Relaxed surfaces of TiSnO4 (Pc)

Miller indices refer to the conventional cell with roughly a = 23.4 Å, b = 5.6 Å, c = 5.1 Å, beta = 90.0°. A slab's termination, or an adsorbate's site, needn't be the most stable one. Unless it was free, the lattice is the bulk crystal's, which may come from another functional.

A (010) slab (80 O, 20 Sn and 20 Ti atoms), relaxed in r2SCAN with the first 60 atoms held:
120
Lattice="5.1429 0 0 -0.0838 23.4208 0 0 0 24.7873" pbc="T T F"
O 3.452 18.639 10.15
O 4.159 4.627 10.151
O 2.323 7.239 10.244
O 4.166 9.28 10.198
O 0.138 21.258 10.244
O 3.436 23.299 10.195
O 2.431 2.436 10.3
O 0.131 11.82 10.283
O 3.598 13.985 10.266
O 0.031 16.435 10.278
Sn 0.682 3.495 10.54
Ti 0.665 8.219 10.478
Sn 1.863 12.895 10.529
Sn 1.783 17.51 10.548
Ti 1.796 22.237 10.478
Sn 3.253 5.905 11.447
Sn 4.35 19.922 11.444
Ti 3.237 1.181 11.508
Ti 4.451 10.584 11.51
Ti 4.398 15.2 11.51
O 4.895 2.16 11.742
O 5.003 6.964 11.686
O 2.795 11.569 11.75
O 2.601 20.98 11.686
O 1.597 0.118 11.791
O 1.587 4.772 11.835
O 0.949 9.521 11.792
O 0.911 14.179 11.784
O 2.738 16.217 11.779
O 0.874 18.794 11.831
O 4.168 0.118 12.996
O 2.323 2.16 13.046
O 4.159 4.772 12.952
O 3.521 9.521 12.995
O 0.223 11.569 13.038
O 3.482 14.179 13.003
O 0.167 16.217 13.008
O 3.446 18.794 12.956
O 2.432 6.964 13.101
O 0.03 20.98 13.101
Ti 0.665 1.181 13.279
Sn 0.682 5.905 13.341
Ti 1.879 10.584 13.278
Ti 1.827 15.2 13.277
Sn 1.778 19.922 13.343
Sn 3.253 3.495 14.248
Sn 4.354 17.51 14.239
Ti 3.236 8.219 14.31
Sn 4.435 12.895 14.259
Ti 4.367 22.237 14.309
O 5.003 2.436 14.487
O 4.894 7.239 14.543
O 2.702 11.82 14.505
O 1.026 13.985 14.522
O 2.602 16.435 14.509
O 2.709 21.258 14.544
O 1.587 4.627 14.636
O 1.595 9.28 14.59
O 0.88 18.639 14.637
O 0.865 23.299 14.592
O 4.641 0.092 7.232
O 4.27 4.632 7.232
O 3.029 9.543 7.246
O 3.357 18.605 7.225
O 2.21 2.194 7.39
O 0.31 11.649 7.397
O 3.263 14.16 7.379
O 0.421 16.254 7.355
O 2.072 6.94 7.477
O 0.415 20.913 7.472
Ti 0.764 1.216 7.931
Sn 0.502 5.819 7.935
Ti 1.743 10.645 7.945
Ti 1.838 15.196 7.898
Sn 1.993 19.801 7.943
Ti 3.004 8.142 8.504
Sn 4.402 17.44 8.527
Ti 4.617 22.116 8.485
Sn 3.248 3.459 8.557
Sn 4.402 12.918 8.557
O 4.724 7.3 8.824
O 2.896 21.295 8.823
O 4.951 2.406 8.945
O 2.732 11.826 8.943
O 1.608 4.59 9.018
O 0.956 14.006 8.966
O 2.686 16.403 8.979
O 0.865 18.596 9.03
O 1.473 9.282 9.086
O 0.989 23.278 9.068
O 4.044 9.282 15.702
O 3.561 23.278 15.719
O 2.379 2.406 15.842
O 4.179 4.59 15.769
O 0.16 11.826 15.845
O 3.527 14.006 15.822
O 0.115 16.403 15.809
O 3.437 18.596 15.757
O 2.153 7.3 15.963
O 0.324 21.295 15.965
Sn 0.677 3.459 16.231
Sn 1.831 12.918 16.23
Ti 0.433 8.142 16.284
Sn 1.83 17.44 16.26
Ti 2.046 22.116 16.302
Ti 4.315 10.645 16.843
Sn 4.564 19.801 16.844
Ti 3.336 1.216 16.856
Sn 3.073 5.819 16.853
Ti 4.409 15.196 16.89
O 4.644 6.94 17.31
O 2.987 20.913 17.315
O 4.781 2.194 17.397
O 2.881 11.649 17.39
O 0.692 14.16 17.408
O 2.992 16.254 17.432
O 0.458 9.543 17.541
O 2.069 0.092 17.555
O 1.698 4.632 17.556
O 0.785 18.605 17.562

A (010) slab (80 O, 20 Sn and 20 Ti atoms), relaxed in r2SCAN with the first 60 atoms held:
120
Lattice="5.1429 0 0 -0.0838 23.4208 0 0 0 24.79" pbc="T T F"
O 4.168 0.118 10.196
O 2.323 2.16 10.246
O 4.159 4.772 10.153
O 3.521 9.521 10.195
O 0.223 11.569 10.238
O 3.482 14.179 10.203
O 0.167 16.217 10.208
O 3.446 18.794 10.156
O 2.432 6.964 10.301
O 0.03 20.98 10.301
Ti 0.665 1.181 10.48
Sn 0.682 5.905 10.541
Ti 1.879 10.584 10.478
Ti 1.827 15.2 10.477
Sn 1.778 19.922 10.543
Sn 3.253 3.495 11.448
Sn 4.354 17.51 11.439
Ti 3.236 8.219 11.51
Sn 4.435 12.895 11.459
Ti 4.367 22.237 11.509
O 5.003 2.436 11.687
O 4.894 7.239 11.743
O 2.702 11.82 11.705
O 1.026 13.985 11.722
O 2.602 16.435 11.709
O 2.709 21.258 11.744
O 1.587 4.627 11.836
O 1.595 9.28 11.79
O 0.88 18.639 11.838
O 0.865 23.299 11.792
O 4.159 4.627 12.954
O 2.323 7.239 13.047
O 4.166 9.28 13
O 3.452 18.639 12.952
O 0.138 21.258 13.046
O 3.436 23.299 12.998
O 2.431 2.436 13.103
O 0.131 11.82 13.085
O 3.598 13.985 13.068
O 0.031 16.435 13.081
Sn 0.682 3.495 13.342
Ti 0.665 8.219 13.28
Sn 1.863 12.895 13.331
Ti 1.796 22.237 13.281
Sn 1.783 17.51 13.351
Sn 3.253 5.905 14.249
Sn 4.35 19.922 14.247
Ti 3.237 1.181 14.31
Ti 4.451 10.584 14.312
Ti 4.398 15.2 14.313
O 4.895 2.16 14.544
O 5.003 6.964 14.489
O 2.601 20.98 14.489
O 1.597 0.118 14.594
O 1.587 4.772 14.637
O 0.949 9.521 14.595
O 2.795 11.569 14.552
O 0.911 14.179 14.587
O 2.738 16.217 14.582
O 0.874 18.794 14.634
O 4.271 4.766 7.232
O 4.625 9.285 7.246
O 3.283 18.729 7.244
O 2.96 23.289 7.245
O 2.208 7.196 7.389
O 3.495 14.161 7.385
O 0.319 16.402 7.434
O 0.23 21.196 7.392
O 2.075 2.464 7.476
O 0.488 11.858 7.463
Sn 0.504 3.582 7.935
Ti 0.764 8.174 7.935
Sn 1.866 17.561 7.916
Ti 1.672 22.186 7.937
Sn 2.035 12.989 7.978
Ti 3.008 1.265 8.505
Ti 4.685 10.678 8.504
Ti 4.466 15.285 8.547
Sn 3.248 5.936 8.558
Sn 4.326 19.93 8.552
O 4.727 2.103 8.829
O 2.963 11.509 8.842
O 4.951 6.986 8.948
O 2.638 20.995 8.941
O 1.61 4.805 9.023
O 0.898 14.212 9.002
O 2.833 16.249 9.006
O 0.824 18.816 9.018
O 1.476 0.122 9.083
O 1.066 9.528 9.079
O 4.047 0.122 15.707
O 3.638 9.528 15.711
O 4.181 4.805 15.767
O 2.379 6.986 15.842
O 3.469 14.212 15.788
O 0.262 16.249 15.784
O 3.395 18.816 15.772
O 0.067 20.995 15.849
O 0.392 11.509 15.948
O 2.156 2.103 15.961
Sn 0.677 5.936 16.232
Ti 1.895 15.285 16.243
Sn 1.754 19.93 16.238
Ti 0.437 1.265 16.285
Ti 2.114 10.678 16.286
Sn 4.606 12.989 16.812
Sn 3.075 3.582 16.855
Ti 3.335 8.174 16.855
Sn 4.438 17.561 16.874
Ti 4.244 22.186 16.853
O 4.646 2.464 17.314
O 3.06 11.858 17.327
O 4.779 7.196 17.401
O 0.924 14.161 17.406
O 2.89 16.402 17.356
O 2.802 21.196 17.398
O 2.054 9.285 17.544
O 0.711 18.729 17.546
O 0.389 23.289 17.545
O 1.699 4.766 17.558

A (510) slab (120 O, 30 Sn and 30 Ti atoms), relaxed in r2SCAN with the first 60 atoms held:
180
Lattice="5.1429 0 0 -0.0838 36.513 0 0 0 24.4982" pbc="T T F"
O 5.003 8.222 10.944
O 1.587 4.688 11.035
O 1.595 11.935 11.029
O 2.795 15.523 11.045
O 1.026 19.199 10.97
O 2.601 30.107 10.971
O 4.895 0.885 11.071
O 2.738 22.825 11.092
O 0.88 26.571 11.067
O 0.865 33.824 11.056
Sn 3.253 7.359 11.602
Ti 4.451 14.707 11.646
Sn 4.435 18.298 11.637
Sn 4.35 29.243 11.628
Ti 3.237 0.078 11.672
Sn 3.253 3.664 11.654
Ti 3.236 11.04 11.663
Ti 4.398 21.966 11.699
Sn 4.354 25.541 11.678
Ti 4.367 32.925 11.69
O 4.159 5.546 11.752
O 4.166 12.864 11.806
O 3.598 20.232 11.833
O 3.452 27.426 11.782
O 3.436 34.748 11.829
O 2.323 1.886 11.908
O 2.432 9.308 11.851
O 0.223 16.511 11.871
O 0.167 23.767 11.88
O 0.03 31.192 11.879
O 5.003 3.169 12.62
O 4.894 10.59 12.565
O 0.949 14.242 12.643
O 2.702 17.797 12.62
O 2.709 32.477 12.591
O 1.587 6.931 12.72
O 0.911 21.521 12.658
O 2.602 25.059 12.675
O 0.874 28.815 12.742
O 1.513 36.126 12.67
Ti 0.665 1.437 12.809
Sn 0.682 8.812 12.817
Ti 0.665 12.398 12.799
Ti 1.879 16.063 12.78
Sn 1.863 19.735 12.838
Ti 1.827 23.322 12.833
Sn 1.778 30.699 12.846
Ti 1.796 34.284 12.826
Sn 0.682 5.117 12.869
Sn 1.783 27.008 12.904
O 4.168 0.537 13.442
O 4.159 7.788 13.437
O 2.323 11.591 13.401
O 3.521 15.165 13.415
O 3.482 22.457 13.44
O 0.138 33.476 13.427
O 2.431 4.254 13.528
O 0.131 18.856 13.505
O 3.446 29.678 13.463
O 0.031 26.111 13.555
O 1.667 0.319 7.422
O 4.897 4.001 7.374
O 0.889 14.916 7.395
O 2.705 25.891 7.4
O 1.664 7.666 7.525
O 2.835 11.187 7.498
O 0.803 22.216 7.462
O 4.766 33.079 7.524
O 2.814 18.522 7.562
O 0.796 29.557 7.552
O 4.172 1.23 8.083
Sn 3.344 3.101 8.118
O 4.187 8.564 8.052
O 0.184 12.149 8.15
O 3.433 23.116 8.109
Sn 4.258 24.99 8.142
O 3.417 30.455 8.077
O 2.412 5.036 8.151
Ti 3.07 6.855 8.218
Ti 4.28 10.468 8.233
Sn 4.496 14.021 8.171
O 3.552 15.908 8.151
O 0.124 19.419 8.171
Sn 4.416 21.279 8.213
O 0.049 26.927 8.177
Ti 4.534 28.744 8.244
O 2.275 34.041 8.174
Sn 3.108 35.905 8.191
Ti 4.215 17.705 8.289
Ti 3.322 32.355 8.259
O 2.727 13.465 8.916
O 4.883 35.352 8.946
O 1.619 2.644 9.038
O 4.871 6.337 8.993
O 0.955 9.951 9.044
O 0.911 17.231 9.042
O 2.639 20.742 9.003
O 2.732 28.229 9.018
Sn 0.669 4.541 9.148
Ti 0.618 8.068 9.088
Ti 1.826 11.66 9.073
Ti 1.756 18.973 9.102
O 0.841 24.538 9.061
Ti 1.84 29.96 9.114
O 1.507 31.842 9.069
Ti 0.63 33.555 9.101
Sn 0.695 0.798 9.175
Sn 1.841 15.409 9.158
Sn 1.769 22.702 9.221
Sn 1.792 26.434 9.176
O 2.31 7.261 9.84
O 3.53 10.787 9.839
O 4.209 3.457 9.91
O 3.448 18.088 9.896
O 3.395 25.354 9.934
O 0.151 29.148 9.867
O 4.074 32.675 9.866
O 0.169 14.519 9.973
O 0.079 21.782 10.016
O 2.297 36.436 9.991
O 4.953 12.553 14.481
O 0.983 23.512 14.508
O 2.649 34.453 14.508
O 0.958 1.694 14.633
O 4.882 5.217 14.632
O 1.638 9.02 14.561
O 1.585 16.309 14.605
O 2.807 19.843 14.604
O 2.778 27.173 14.639
O 0.833 30.92 14.588
Sn 3.24 7.936 15.324
Sn 3.267 11.677 15.296
Sn 4.452 22.562 15.31
Sn 4.374 29.847 15.345
Sn 4.338 33.583 15.319
Ti 4.402 0.818 15.396
O 3.525 2.529 15.428
Ti 3.191 4.41 15.383
O 4.19 9.832 15.433
Ti 3.285 15.433 15.371
O 4.163 17.143 15.402
Ti 4.497 19.028 15.356
O 0.245 20.755 15.443
Ti 4.471 26.294 15.434
O 3.419 31.744 15.447
O 2.3 6.141 15.477
O 2.395 13.636 15.526
O 0.17 28.04 15.504
O 3.572 24.509 15.553
O 0.066 35.538 15.551
Ti 1.709 2.016 16.24
Ti 0.833 16.63 16.212
Ti 2.047 20.235 16.227
Ti 2.009 27.566 16.245
O 2.758 0.334 16.329
Ti 0.498 5.623 16.255
O 4.983 7.442 16.321
Sn 0.621 13.082 16.281
O 4.93 14.946 16.3
O 2.732 22.044 16.317
Sn 1.799 23.96 16.313
O 0.96 25.841 16.35
Sn 1.841 34.986 16.308
O 1.616 3.917 16.423
Sn 0.772 9.375 16.354
O 1.602 11.245 16.39
O 0.928 18.531 16.396
O 2.636 29.382 16.353
Sn 1.697 31.295 16.38
O 0.858 33.154 16.419
O 4.235 4.813 16.947
O 2.278 15.908 16.947
O 3.451 19.417 16.917
O 0.265 1.294 16.975
O 4.239 12.155 17.05
O 3.415 26.759 16.973
O 2.326 8.476 17.098
O 0.258 23.063 17.078
O 0.144 30.386 17.118
O 3.364 34.054 17.076

A (110) slab (80 O, 20 Sn and 20 Ti atoms), relaxed in r2SCAN with the first 50 atoms held:
120
Lattice="5.1429 0 0 -0.0838 24.0815 0 0 0 27.0732" pbc="T T F"
O 2.431 1.882 11.266
Sn 0.682 2.968 11.252
Sn 3.253 5.522 11.574
O 5.003 6.608 11.56
Sn 4.354 17.459 11.59
O 0.88 18.649 11.715
O 0.223 11.402 11.803
O 3.436 23.452 11.758
O 2.602 16.477 12.102
O 1.587 4.511 12.215
O 3.521 9.4 12.238
Ti 1.879 10.5 12.266
O 0.138 21.477 12.281
Ti 1.796 22.484 12.281
Ti 3.237 0.942 12.732
O 4.895 1.949 12.732
Sn 4.435 12.975 12.682
O 1.026 14.096 12.685
O 3.452 18.909 12.799
O 2.432 6.937 12.937
O 2.702 11.986 13.172
O 4.159 4.771 13.302
O 1.513 24.056 13.255
Sn 0.682 5.963 13.416
O 0.031 16.796 13.436
Sn 1.783 17.903 13.449
O 2.601 21.544 13.748
Ti 3.236 8.439 13.82
O 1.595 9.536 13.845
Sn 4.35 20.458 13.759
O 2.323 2.252 14
O 3.598 14.409 13.994
O 4.894 7.541 14.275
O 4.168 0.254 14.427
O 0.874 19.45 14.398
Ti 0.665 1.354 14.455
O 0.131 12.308 14.514
Sn 1.863 13.411 14.503
Sn 3.253 3.83 14.859
Ti 4.398 15.881 14.922
O 2.738 16.932 14.947
O 1.587 5.022 14.973
O 4.166 9.818 15.023
O 0.03 21.873 15.124
O 5.003 2.856 15.338
O 0.911 14.952 15.426
O 2.323 7.844 15.543
Ti 0.665 8.851 15.541
O 3.446 19.712 15.492
Sn 1.778 20.9 15.606
O 3.147 17.539 7.256
O 0.21 15.369 7.915
Sn 1.692 16.627 8.21
O 3.431 13.219 8.419
Sn 4.007 19.009 8.378
O 2.551 20.29 8.365
O 2.184 0.924 8.507
O 0.667 18.25 8.74
O 4.385 23.036 8.893
O 0.445 11.035 9.037
Ti 0.692 0.152 9.219
Sn 1.975 12.243 9.32
Ti 4.39 14.552 9.286
O 4.659 8.495 9.397
Sn 3.085 2.489 9.466
O 1.551 3.67 9.496
O 2.775 15.63 9.516
O 5.032 20.524 9.67
O 4.869 1.607 9.796
O 0.848 13.693 10.014
O 2.325 6.603 10.12
O 3.234 18.295 10.098
Sn 1.668 19.699 10.119
Ti 0.816 7.557 10.338
Ti 4.666 10.093 10.323
O 2.938 11.006 10.475
Ti 4.343 22.104 10.487
O 4.148 3.983 10.558
O 0.201 15.987 10.613
O 0.876 23.253 10.701
O 2.672 21.222 11.004
O 3.44 13.885 11.12
O 1.043 9.146 11.174
Ti 1.826 15.007 11.23
O 1.054 0.442 16.014
Ti 4.574 11.322 15.962
O 2.934 12.501 16.04
O 4.12 5.264 16.067
O 0.291 17.244 16.095
Ti 4.428 23.324 16.097
O 0.996 10.385 16.473
O 3.509 15.301 16.591
O 2.751 22.389 16.622
O 2.364 3.211 16.735
Sn 0.598 4.255 16.781
Ti 1.948 16.463 16.789
O 3.604 0.723 16.916
Sn 4.501 18.784 16.877
O 4.812 8 16.964
Sn 3.139 6.733 17.071
O 0.833 20.002 17.214
O 0.523 12.678 17.367
Ti 1.753 23.839 17.549
O 3.649 10.695 17.578
O 2.946 17.788 17.615
O 0.212 22.936 17.71
O 1.456 5.814 17.753
Sn 4.726 14.331 17.79
Ti 3.322 2.171 17.918
Ti 2.271 12.081 17.906
O 4.842 3.109 18.183
O 1.001 15.629 18.168
O 2.212 8.208 18.46
O 3.211 13.424 18.68
O 2.109 1.066 18.826
O 4.075 6.13 18.786
Sn 0.403 7.402 18.756
Ti 3.236 9.664 19.006
O 2.105 10.995 19.451
O 4.705 8.919 19.79

A (310) slab (120 O, 30 Sn and 30 Ti atoms), relaxed in r2SCAN with the first 62 atoms held:
180
Lattice="5.1429 0 0 -0.0838 28.8273 0 0 0 28.004" pbc="T T F"
O 0.131 8.372 11.551
O 2.601 19.899 11.902
O 1.595 5.553 11.979
Ti 1.827 12.864 12.013
O 3.452 17.101 12.019
O 2.432 2.804 12.12
Sn 0.598 27.319 12.061
O 2.602 14.586 12.293
Sn 4.35 18.899 12.322
O 1.587 0.285 12.369
Ti 3.236 4.528 12.37
O 3.482 11.875 12.385
O 2.348 26.319 12.484
Sn 0.682 2.083 12.932
O 2.795 9.024 12.889
O 0.865 23.478 12.911
O 4.166 6.259 12.963
Sn 1.783 16.416 13.001
O 4.894 3.868 13.131
O 0.03 20.724 13.051
O 4.159 0.937 13.277
Ti 4.451 8.084 13.268
O 0.874 18.207 13.295
Ti 4.367 22.449 13.3
O 0.031 15.386 13.408
O 1.026 12.603 13.733
Ti 0.665 5.56 13.808
O 4.811 26.935 13.816
O 0.223 9.775 13.935
Sn 1.778 20.005 13.865
O 3.436 24.18 13.89
O 0.949 7.385 14.117
O 2.709 21.791 14.062
O 2.323 4.629 14.19
Sn 4.435 11.564 14.154
O 3.446 18.863 14.208
Ti 3.153 26.004 14.197
O 1.587 1.8 14.729
Ti 1.879 9.115 14.704
Ti 1.796 23.482 14.74
O 3.598 13.387 14.826
O 2.738 16.083 14.755
O 2.24 27.696 14.876
O 2.702 10.834 14.981
O 1.513 25.305 15.048
Sn 3.253 0.654 15.074
O 3.521 8.086 15.094
Ti 4.398 15.1 15.129
O 0.138 22.55 15.12
O 5.003 5.245 15.522
O 4.159 2.452 15.637
Ti 0.582 27.037 15.637
Sn 1.863 12.656 15.675
O 0.88 19.718 15.665
O 0.167 16.8 15.753
Sn 3.253 4.245 15.945
O 0.911 14.431 15.946
O 4.919 28.761 15.886
Sn 4.354 18.568 15.999
O 4.084 26.008 16.026
O 0.131 11.638 16.102
O 2.601 23.166 16.453
O 3.353 13.982 7.236
O 1.368 26.23 7.16
O 2.306 11.469 7.376
O 2.722 16.912 7.403
O 2.304 28.703 7.405
O 1.727 2.505 7.598
O 3.648 8.752 7.769
Sn 4.172 15.669 7.838
O 2.094 23.25 7.819
Ti 3.1 1.379 7.998
Sn 0.793 24.757 8.243
O 4.264 3.13 8.266
Ti 2.472 9.982 8.27
Sn 1.886 13.22 8.32
Sn 0.73 27.789 8.287
O 4.925 0.662 8.434
O 2.885 5.795 8.435
O 0.847 15.004 8.406
O 0.01 17.538 8.416
O 0.769 20.232 8.475
O 4.429 26.33 8.753
Ti 4.334 4.87 8.928
O 0.139 12.293 8.9
Ti 4.503 19.265 8.906
Ti 0.703 2.395 9.108
O 3.363 20.943 9.105
O 0.255 6.526 9.233
O 0.973 9.369 9.199
Sn 1.762 16.813 9.189
O 4.681 23.608 9.214
Ti 2.966 22.773 9.289
O 0.98 4.189 9.633
Sn 4.453 8.252 9.566
O 2.702 18.589 9.607
O 2.34 1.348 9.692
O 3.374 15.576 9.706
Ti 1.879 5.84 10.047
O 3.436 10.193 10.008
O 2.044 24.632 9.993
O 2.753 12.844 10.13
Ti 1.825 20.211 10.084
O 1.583 27.386 10.099
O 2.711 7.625 10.431
Ti 4.476 12.012 10.436
O 1.555 22.143 10.458
Sn 3.248 26.258 10.454
O 3.57 4.783 10.572
O 0.126 19.281 10.6
O 5.005 1.996 10.961
O 0.883 16.445 11.038
Ti 0.489 23.666 11.129
O 4.116 28.03 11.056
Sn 1.837 9.407 11.186
O 0.175 13.587 11.203
Sn 3.291 0.996 11.426
O 0.903 11.179 11.387
O 4.905 25.472 11.363
Sn 4.346 15.336 11.458
O 4.062 22.774 11.494
O 1.571 8.783 16.51
Sn 0.718 1.744 16.58
O 2.418 6.089 16.643
Ti 1.83 16.08 16.57
O 3.441 20.383 16.561
O 2.634 17.815 16.829
Sn 4.325 22.18 16.829
Ti 3.143 7.9 16.877
O 2.432 0.741 17.046
O 1.628 3.533 16.952
O 3.467 15.123 17.006
O 2.773 12.293 17.409
O 0.909 26.787 17.436
O 4.206 9.415 17.547
Sn 0.76 5.307 17.552
Sn 1.835 19.571 17.595
O 0.046 23.948 17.574
O 4.24 4.175 17.907
Ti 4.471 11.355 17.925
O 4.697 6.929 18.016
O 0.046 18.647 17.998
O 0.767 21.373 18.034
Ti 4.356 25.739 17.96
O 0.931 15.85 18.207
O 4.91 1.389 18.314
O 0.194 12.976 18.41
O 3.459 27.38 18.369
Sn 1.765 23.325 18.47
Ti 0.474 8.789 18.715
O 2.189 7.953 18.792
Sn 4.383 14.756 18.839
O 3.433 22.179 18.764
O 2.734 25.041 18.774
Ti 3.269 0.351 18.899
O 0.866 10.618 18.902
Ti 2.005 12.292 19.099
Ti 1.671 26.7 19.081
O 1.938 5.233 19.254
O 2.84 19.343 19.259
O 3.412 11.315 19.524
O 2.351 2.076 19.572
O 2.653 14 19.623
O 3.474 16.58 19.627
O 0.219 25.782 19.572
Sn 3.383 3.779 19.718
Ti 4.41 18.342 19.706
O 1.607 28.437 19.745
Sn 3.447 6.809 19.764
Sn 4.88 21.486 19.935
Ti 0.525 1.36 20.008
Sn 1.668 15.899 20.118
O 4.747 8.315 20.188
O 0.987 22.921 20.282
O 4.295 0.232 20.406
O 0.701 17.556 20.539
O 4.954 2.86 20.603
O 0.219 14.682 20.61
O 4.02 5.335 20.847
O 4.854 19.844 20.855
